Relaxed surfaces of GaN (R-3)

Miller indices refer to the conventional cell with roughly a = 13.0 Å, c = 3.2 Å. A slab's termination, or an adsorbate's site, needn't be the most stable one. Unless it was free, the lattice is the bulk crystal's, which may come from another functional.

A (11-20) slab (12 Ga and 12 N atoms), relaxed in r2SCAN:
24
Lattice="3.1272 0 0 1.0424 7.5797 0 0 0 26.2622" pbc="T T F"
N 1.328 4.27 7.236
Ga 2.897 3.298 7.421
N 2.996 1.594 8.027
Ga 1.215 5.802 8.201
Ga 1.438 1.019 8.835
N 2.775 6.549 8.899
N 1.329 1.007 10.812
Ga 2.779 6.624 10.863
Ga 2.864 1.58 11.754
N 1.241 6.012 11.777
N 2.887 3.237 12.704
Ga 1.348 4.337 12.69
N 2.325 0.553 13.559
Ga 1.779 7.033 13.572
Ga 2.348 2.21 14.509
N 1.886 5.357 14.485
Ga 3.475 4.746 15.4
N 0.756 2.783 15.45
Ga 0.646 2.771 17.427
N 3.479 4.821 17.364
Ga 1.912 5.567 18.062
N 2.216 2.196 18.235
Ga 2.315 0.492 18.841
N 1.799 7.1 19.026

A (10-10) slab (18 Ga and 18 N atoms), relaxed in r2SCAN with the first 16 atoms held:
36
Lattice="3.1272 0 0 0 13.1285 0 0 0 27.0623" pbc="T T F"
N 0.242 1.921 11.316
Ga 0.304 11.211 11.317
N 0.8 4.643 11.957
Ga 0.739 8.482 11.956
Ga 2.388 5.605 12.509
N 2.327 7.522 12.513
Ga 0.304 2.876 12.978
N 0.242 10.25 12.975
N 1.843 2.879 14.087
Ga 1.781 10.252 14.084
N 2.885 5.606 14.55
Ga 2.824 7.523 14.553
Ga 1.346 4.647 15.107
N 1.285 8.485 15.106
Ga 1.781 1.917 15.746
N 1.843 11.207 15.746
N 0.569 5.597 7.113
Ga 0.579 7.41 7.308
N 2.143 8.35 7.635
Ga 2.132 4.874 7.802
N 2.136 3.773 9.245
Ga 2.151 9.169 9.256
Ga 0.572 3.68 10.239
N 0.59 9.455 10.248
N 1.866 12.183 10.965
Ga 1.815 0.861 11.113
Ga 0.269 12.268 15.949
N 0.219 0.945 16.097
N 1.495 3.674 16.815
Ga 1.513 9.448 16.824
Ga 3.061 3.96 17.806
N 3.076 9.355 17.818
Ga 3.08 8.255 19.26
N 3.069 4.779 19.427
Ga 1.506 5.719 19.755
N 1.516 7.531 19.949
